Relaxed crystal structures

Cu2CdSiTe2S2 (C2), relaxed in r2SCANh:
{"group": "C2", "cell": {"a": 12.287, "b": 5.803, "c": 5.787, "beta": 115.89}, "sites": [["Cu", "4c", 0.2498, 0, 0.3014], ["Cd", "2a", 0, 0.4825, 0], ["Si", "2b", 0, 0.0435, 0.5], ["Te", "4c", 0.1382, 0.7893, 0.8613], ["S", "4c", 0.1244, 0.2372, 0.4019]]}

Cu12Cd6Si5As2Te11S12 (P1), relaxed in r2SCANh:
{"group": "P1", "cell": {"a": 8.207, "b": 12.944, "c": 11.021, "alpha": 89.29, "beta": 91.46, "gamma": 71.37}, "sites": [["As", "1a", 0.0011, 0.0004, -0.0006], ["As", "1a", 0.2284, 0.5134, 0.3558], ["Si", "1a", 0.333, 0.3328, 0.0027], ["Si", "1a", 0.665, 0.6667, 0.0004], ["Si", "1a", 0.4966, 0.0049, 0.4991], ["Si", "1a", 0.834, 0.3348, 0.5018], ["Si", "1a", 0.1768, 0.6545, 0.489], ["Cd", "1a", 0.4803, 0.9791, -0.0007], ["Cd", "1a", 0.8092, 0.3176, 0.0035], ["Cd", "1a", 0.1484, 0.6416, 0.0046], ["Cd", "1a", 0.9809, 0.9782, 0.4985], ["Cd", "1a", 0.3016, 0.3376, 0.4863], ["Cd", "1a", 0.6513, 0.6449, 0.5024], ["Cu", "1a", 0.2892, 0.8329, 0.2525], ["Cu", "1a", 0.6177, 0.1695, 0.2519], ["Cu", "1a", 0.9677, 0.5051, 0.2655], ["Cu", "1a", 0.7738, 0.8347, 0.7449], ["Cu", "1a", 0.1147, 0.1728, 0.7479], ["Cu", "1a", 0.452, 0.5031, 0.7493], ["Cu", "1a", 0.6805, 0.1385, 0.747], ["Cu", "1a", 0.0207, 0.4687, 0.75], ["Cu", "1a", 0.3465, 0.7994, 0.7467], ["Cu", "1a", 0.1891, 0.1375, 0.2524], ["Cu", "1a", 0.502, 0.4699, 0.2654], ["Cu", "1a", 0.8588, 0.7957, 0.2534], ["Te", "1a", 0.0567, 0.8337, 0.8524], ["Te", "1a", 0.3956, 0.1729, 0.8631], ["Te", "1a", 0.7307, 0.5082, 0.8607], ["Te", "1a", 0.5657, 0.8431, 0.3613], ["Te", "1a", 0.8984, 0.1743, 0.3632], ["Te", "1a", 0.7633, 0.9854, 0.1471], ["Te", "1a", 0.0975, 0.3254, 0.1404], ["Te", "1a", 0.4344, 0.6533, 0.1399], ["Te", "1a", 0.2659, 0.99, 0.6377], ["Te", "1a", 0.5968, 0.3237, 0.6359], ["Te", "1a", 0.9422, 0.6558, 0.6372], ["S", "1a", 0.2237, 0.9885, 0.1353], ["S", "1a", 0.5439, 0.325, 0.1276], ["S", "1a", 0.879, 0.6548, 0.1247], ["S", "1a", 0.7115, 0.9909, 0.6227], ["S", "1a", 0.0495, 0.3248, 0.6223], ["S", "1a", 0.3818, 0.6548, 0.6201], ["S", "1a", 0.9073, 0.1464, 0.866], ["S", "1a", 0.2517, 0.4699, 0.8757], ["S", "1a", 0.576, 0.8054, 0.8739], ["S", "1a", 0.4138, 0.145, 0.3788], ["S", "1a", 0.7502, 0.4717, 0.3754], ["S", "1a", 0.0861, 0.8033, 0.3765]]}

Cu12Cd6Sb2Si5Te11S12 (P1), relaxed in r2SCANh:
{"group": "P1", "cell": {"a": 8.242, "b": 13.017, "c": 11.135, "alpha": 89.16, "beta": 91.36, "gamma": 71.35}, "sites": [["Sb", "1a", 0.005, 0.0004, 0.0004], ["Sb", "1a", 0.2289, 0.5093, 0.3488], ["Si", "1a", 0.3338, 0.3303, 0.0008], ["Si", "1a", 0.6628, 0.6706, -0.0015], ["Si", "1a", 0.4988, 0.0009, 0.5013], ["Si", "1a", 0.8334, 0.3347, 0.5016], ["Si", "1a", 0.1756, 0.6605, 0.4948], ["Cd", "1a", 0.4832, 0.9797, 0.0019], ["Cd", "1a", 0.809, 0.3199, -0.0036], ["Cd", "1a", 0.1507, 0.6378, 0.0071], ["Cd", "1a", 0.9795, 0.9807, 0.4996], ["Cd", "1a", 0.3054, 0.3277, 0.4907], ["Cd", "1a", 0.6525, 0.6399, 0.5051], ["Cu", "1a", 0.2963, 0.8286, 0.2593], ["Cu", "1a", 0.6173, 0.1711, 0.2552], ["Cu", "1a", 0.9515, 0.5038, 0.2538], ["Cu", "1a", 0.7746, 0.8343, 0.7439], ["Cu", "1a", 0.115, 0.1747, 0.7445], ["Cu", "1a", 0.4511, 0.5041, 0.7511], ["Cu", "1a", 0.6727, 0.1402, 0.7419], ["Cu", "1a", 0.0209, 0.4691, 0.7505], ["Cu", "1a", 0.3501, 0.8014, 0.7467], ["Cu", "1a", 0.1929, 0.1383, 0.2576], ["Cu", "1a", 0.5181, 0.4644, 0.2525], ["Cu", "1a", 0.861, 0.7931, 0.2573], ["Te", "1a", 0.0618, 0.8254, 0.8494], ["Te", "1a", 0.3939, 0.1711, 0.8624], ["Te", "1a", 0.7291, 0.5123, 0.8601], ["Te", "1a", 0.5709, 0.8378, 0.3681], ["Te", "1a", 0.8988, 0.1752, 0.3642], ["Te", "1a", 0.7569, 0.9848, 0.1548], ["Te", "1a", 0.0971, 0.3215, 0.1365], ["Te", "1a", 0.4362, 0.653, 0.1386], ["Te", "1a", 0.2648, 0.9907, 0.6378], ["Te", "1a", 0.596, 0.3265, 0.6363], ["Te", "1a", 0.9405, 0.6556, 0.638], ["S", "1a", 0.2401, 0.9858, 0.1473], ["S", "1a", 0.5486, 0.3199, 0.1218], ["S", "1a", 0.8761, 0.6567, 0.1225], ["S", "1a", 0.7116, 0.9904, 0.6235], ["S", "1a", 0.0462, 0.3266, 0.6224], ["S", "1a", 0.3822, 0.6567, 0.6239], ["S", "1a", 0.8994, 0.1538, 0.8552], ["S", "1a", 0.2522, 0.468, 0.8764], ["S", "1a", 0.5759, 0.809, 0.8738], ["S", "1a", 0.4184, 0.1409, 0.3825], ["S", "1a", 0.7489, 0.4703, 0.3752], ["S", "1a", 0.0854, 0.8064, 0.3795]]}
